Relaxed structures: Fm-3m Pt(111) on P-4m2 InGaAs2(100) [zincblende (110)]

11 cells of Pt(111) on 3 of InGaAs2(100), with [2-31] along [011]; the film is strained by +2.3% and −2.7% in the plane and +0.4% along its normal. The learned potential PET-MAD placed the film on the substrate, for up to three pairs of terminations. DFT then relaxed up to 6 Å on each side of the interface, with the rest of the substrate held and the rest of the film rigid, and the same atoms of each slab alone.

The interface (As36Ga18In18Pt66), relaxed in r2SCAN+rVV10:
138
Lattice="4.1287 5.929 0 -8.2574 5.929 0 0 0 50.4" pbc="T T F"
As -2.07 4.101 6.999
As 2.058 4.101 6.999
As -2.07 10.031 6.999
In -4.135 5.509 7.638
In -0.006 5.509 7.638
In -4.135 11.438 7.638
As 0 1.605 9.246
Ga -2.063 2.978 9.199
Ga 2.066 2.978 9.199
As -4.128 7.534 9.246
As 0 7.534 9.246
Ga -2.063 8.907 9.199
As -2.064 4.307 11.315
As 2.065 4.307 11.315
In -4.128 5.923 11.338
In 0.001 5.923 11.338
As -2.064 10.236 11.315
In -4.128 11.852 11.338
As 0 1.602 13.387
Ga -2.064 2.965 13.387
Ga 2.064 2.965 13.387
As -4.129 7.531 13.387
As 0 7.531 13.387
Ga -2.064 8.893 13.387
In 0 0 15.452
As -2.064 4.327 15.452
As 2.064 4.327 15.452
In -4.129 5.929 15.452
In 0 5.929 15.452
As -2.064 10.256 15.452
As 0 1.602 17.516
Ga -2.064 2.965 17.516
Ga 2.064 2.965 17.516
As -4.129 7.531 17.516
As 0 7.531 17.516
Ga -2.064 8.893 17.516
In 0 0 19.58
As -2.064 4.327 19.58
As 2.064 4.327 19.58
In -4.129 5.929 19.58
In 0 5.929 19.58
As -2.064 10.256 19.58
As 0 1.602 21.645
Ga -2.064 2.965 21.645
Ga 2.064 2.965 21.645
As -4.129 7.531 21.645
As 0 7.531 21.645
Ga -2.064 8.893 21.645
In 0 0 23.709
As -2.064 4.327 23.709
As 2.064 4.327 23.709
In -4.129 5.929 23.709
In 0 5.929 23.709
As -2.064 10.256 23.709
Ga -2.048 2.893 25.717
As 0.03 1.598 25.791
Ga 2.077 3.001 25.788
As -4.142 7.54 25.755
As -0.018 7.535 25.788
Ga -2.093 8.893 25.756
As -2.045 4.283 27.744
In -4.111 5.862 27.742
In -0.013 5.926 27.836
As -2.067 10.277 27.778
In -0.008 0.024 27.877
As 2.058 4.338 27.87
As -3.971 7.519 29.714
Ga -5.867 9.094 30.034
Ga -2.351 9.367 30.028
Ga -2.077 3.843 30.12
As 0.289 1.349 30.22
As -0.294 6.936 30.31
Pt -0.78 2.722 31.879
Pt -1.188 5.377 31.894
Pt -3.816 6.499 31.9
Pt -3.52 3.8 32.025
Pt 1.471 4.318 31.997
Pt -6.04 4.866 31.973
Pt 3.731 5.901 32.048
Pt -1.554 8.107 32.029
Pt -4.171 9.229 32.022
Pt 1.228 7.014 32.083
Pt -6.34 7.516 32.061
Pt -1.77 3.934 34.218
Pt -1.432 1.248 34.342
Pt 0.821 2.855 34.325
Pt 3.087 4.485 34.336
Pt -4.425 5.033 34.284
Pt 0.45 5.547 34.304
Pt -2.181 6.612 34.295
Pt -4.818 7.715 34.331
Pt -2.535 9.299 34.326
Pt -7.043 6.076 34.352
Pt 0.083 8.258 34.352
Pt -0.211 4.093 36.548
Pt -2.822 5.159 36.542
Pt 0.185 1.393 36.595
Pt -2.44 2.481 36.572
Pt 2.05 5.709 36.583
Pt -5.443 6.24 36.575
Pt -0.576 6.785 36.578
Pt -3.199 7.854 36.578
Pt -5.834 8.938 36.592
Pt -0.942 9.48 36.579
Pt -3.577 10.547 36.58
Pt -0.832 2.628 38.817
Pt -3.46 3.706 38.817
Pt 1.42 4.245 38.817
Pt -6.087 4.784 38.817
Pt -1.208 5.323 38.817
Pt 3.672 5.862 38.817
Pt -3.835 6.401 38.817
Pt 1.044 6.94 38.817
Pt -6.462 7.479 38.817
Pt -1.583 8.018 38.817
Pt -4.21 9.096 38.817
Pt -1.468 1.177 41.071
Pt 0.784 2.794 41.071
Pt -1.844 3.872 41.071
Pt 3.036 4.411 41.071
Pt -4.471 4.95 41.071
Pt 0.408 5.489 41.071
Pt -7.098 6.028 41.071
Pt -2.219 6.567 41.071
Pt -4.846 7.645 41.071
Pt 0.033 8.184 41.071
Pt -2.594 9.262 41.071
Pt 0.153 1.342 43.365
Pt -2.475 2.42 43.365
Pt -0.223 4.037 43.365
Pt -2.85 5.115 43.365
Pt 2.029 5.654 43.365
Pt -5.477 6.193 43.365
Pt -0.598 6.732 43.365
Pt -3.225 7.81 43.365
Pt -5.853 8.888 43.365
Pt -0.973 9.427 43.365
Pt -3.601 10.505 43.365

The strained slab of Fm-3m Pt(111) alone (Pt66), relaxed in r2SCAN+rVV10:
66
Lattice="4.1287 5.929 0 -8.2574 5.929 0 0 0 25.6" pbc="T T F"
Pt -0.787 2.705 7.188
Pt -3.415 3.783 7.188
Pt 1.464 4.322 7.188
Pt -6.042 4.861 7.188
Pt -1.163 5.4 7.188
Pt 3.716 5.939 7.188
Pt -3.79 6.478 7.188
Pt 1.089 7.017 7.188
Pt -6.418 7.556 7.187
Pt -1.538 8.095 7.188
Pt -4.166 9.173 7.188
Pt -1.418 1.234 9.462
Pt 0.834 2.85 9.462
Pt -1.793 3.929 9.462
Pt 3.086 4.468 9.462
Pt -4.42 5.007 9.462
Pt 0.459 5.546 9.462
Pt -7.048 6.085 9.462
Pt -2.168 6.623 9.462
Pt -4.796 7.702 9.462
Pt 0.084 8.24 9.462
Pt -2.544 9.319 9.462
Pt 0.196 1.389 11.694
Pt -2.432 2.467 11.694
Pt -0.18 4.084 11.694
Pt -2.807 5.162 11.694
Pt 2.072 5.701 11.694
Pt -5.434 6.24 11.694
Pt -0.555 6.779 11.694
Pt -3.182 7.857 11.694
Pt -5.81 8.935 11.694
Pt -0.93 9.474 11.694
Pt -3.558 10.552 11.694
Pt -0.824 2.624 13.927
Pt -3.452 3.702 13.927
Pt 1.428 4.241 13.927
Pt -6.079 4.78 13.927
Pt -1.2 5.319 13.927
Pt 3.68 5.858 13.927
Pt -3.827 6.397 13.927
Pt 1.052 6.936 13.927
Pt -6.454 7.475 13.927
Pt -1.575 8.014 13.927
Pt -4.202 9.092 13.927
Pt -1.46 1.173 16.181
Pt 0.792 2.79 16.181
Pt -1.835 3.868 16.181
Pt 3.044 4.407 16.181
Pt -4.463 4.946 16.181
Pt 0.416 5.485 16.181
Pt -7.09 6.024 16.181
Pt -2.211 6.563 16.181
Pt -4.838 7.641 16.181
Pt 0.041 8.18 16.181
Pt -2.586 9.258 16.181
Pt 0.161 1.338 18.475
Pt -2.467 2.416 18.475
Pt -0.215 4.033 18.475
Pt -2.842 5.111 18.475
Pt 2.037 5.65 18.475
Pt -5.469 6.189 18.475
Pt -0.59 6.728 18.475
Pt -3.217 7.806 18.475
Pt -5.845 8.884 18.475
Pt -0.965 9.423 18.475
Pt -3.593 10.501 18.475

The interface (As36Ga18In18Pt66), relaxed in r2SCAN+rVV10:
138
Lattice="4.1287 5.929 0 -8.2574 5.929 0 0 0 50.4" pbc="T T F"
As -0.004 1.472 6.859
As -4.133 7.401 6.859
As -0.004 7.401 6.859
Ga -2.068 2.571 7.627
Ga -6.197 8.5 7.627
Ga -2.068 8.5 7.627
In 0.001 0.029 9.094
In -4.128 5.958 9.094
In 0.001 5.958 9.094
As -2.065 4.346 9.288
As 2.063 4.346 9.288
As -2.065 10.274 9.288
As 0.002 1.565 11.264
Ga -2.063 2.944 11.33
As -4.127 7.494 11.264
As 0.002 7.494 11.264
Ga -6.191 8.873 11.33
Ga -2.063 8.873 11.33
In 0 0 13.365
As -2.064 4.327 13.365
As 2.064 4.327 13.365
In -4.129 5.929 13.365
In 0 5.929 13.365
As -2.064 10.256 13.365
As 0 1.602 15.43
Ga -2.064 2.965 15.43
Ga 2.064 2.965 15.43
As -4.129 7.531 15.43
As 0 7.531 15.43
Ga -2.064 8.893 15.43
In 0 0 17.494
As -2.064 4.327 17.494
As 2.064 4.327 17.494
In -4.129 5.929 17.494
In 0 5.929 17.494
As -2.064 10.256 17.494
As 0 1.602 19.558
Ga -2.064 2.965 19.558
Ga 2.064 2.965 19.558
As -4.129 7.531 19.558
As 0 7.531 19.558
Ga -2.064 8.893 19.558
In 0 0 21.623
As -2.064 4.327 21.623
As 2.064 4.327 21.623
In -4.129 5.929 21.623
In 0 5.929 21.623
As -2.064 10.256 21.623
As 0 1.602 23.687
Ga -2.064 2.965 23.687
Ga 2.064 2.965 23.687
As -4.129 7.531 23.687
As 0 7.531 23.687
Ga -2.064 8.893 23.687
As -2.086 4.356 25.707
In -0.016 5.927 25.75
In -4.115 11.749 25.661
As 2.036 4.305 25.787
In -4.12 6.007 25.813
As -2.009 10.262 25.759
As 0.002 1.538 27.669
Ga -2.042 2.914 27.676
As -0.007 7.586 27.763
Ga 2.011 2.965 27.888
As -4.121 7.613 27.907
Ga -2.055 8.997 27.89
As -1.82 4.266 29.649
In -3.721 6.108 30.003
In -0.152 6.321 30.003
In -0.084 0.67 30.061
As -1.77 10.076 30.274
As 1.776 3.792 30.362
Pt -1.72 3.394 31.924
Pt 0.919 2.263 32.022
Pt -6.917 5.521 32.013
Pt -4.252 4.411 32.149
Pt -2.437 8.707 32.12
Pt 0.559 4.967 32.186
Pt -2.052 6.097 32.196
Pt 2.699 6.628 32.238
Pt -4.702 7.148 32.22
Pt 0.186 7.697 32.214
Pt -4.946 9.843 32.15
Pt 0.336 0.843 34.351
Pt -2.334 1.954 34.443
Pt -0.108 3.515 34.417
Pt -2.738 4.619 34.444
Pt -5.726 8.397 34.448
Pt -3.489 10.012 34.442
Pt 2.169 5.163 34.497
Pt -5.348 5.688 34.465
Pt -0.441 6.204 34.481
Pt -3.075 7.329 34.472
Pt -0.848 8.927 34.482
Pt -0.728 2.074 36.677
Pt -3.36 3.161 36.706
Pt 1.51 3.701 36.711
Pt -1.115 4.766 36.707
Pt -3.745 5.856 36.724
Pt 1.149 6.399 36.726
Pt -6.379 6.937 36.691
Pt -1.489 7.463 36.714
Pt -4.118 8.556 36.715
Pt -1.862 10.167 36.718
Pt -4.478 11.253 36.698
Pt 0.88 2.241 38.95
Pt -1.747 3.319 38.95
Pt -4.375 4.397 38.95
Pt 0.505 4.936 38.95
Pt -7.002 5.475 38.95
Pt -2.123 6.014 38.95
Pt 2.757 6.553 38.95
Pt -4.75 7.092 38.95
Pt 0.129 7.631 38.95
Pt -2.498 8.709 38.95
Pt -5.125 9.787 38.95
Pt 0.244 0.789 41.205
Pt -2.383 1.867 41.205
Pt -0.131 3.484 41.205
Pt -2.759 4.562 41.205
Pt 2.121 5.101 41.205
Pt -5.386 5.64 41.205
Pt -0.507 6.179 41.205
Pt -3.134 7.257 41.205
Pt -5.761 8.335 41.205
Pt -0.882 8.874 41.205
Pt -3.509 9.952 41.205
Pt -0.762 2.032 43.499
Pt -3.39 3.11 43.499
Pt 1.49 3.649 43.499
Pt -1.138 4.728 43.499
Pt -3.765 5.806 43.499
Pt 1.114 6.345 43.499
Pt -6.392 6.884 43.499
Pt -1.513 7.422 43.499
Pt -4.14 8.501 43.499
Pt -1.888 10.117 43.499
Pt -4.516 11.195 43.499
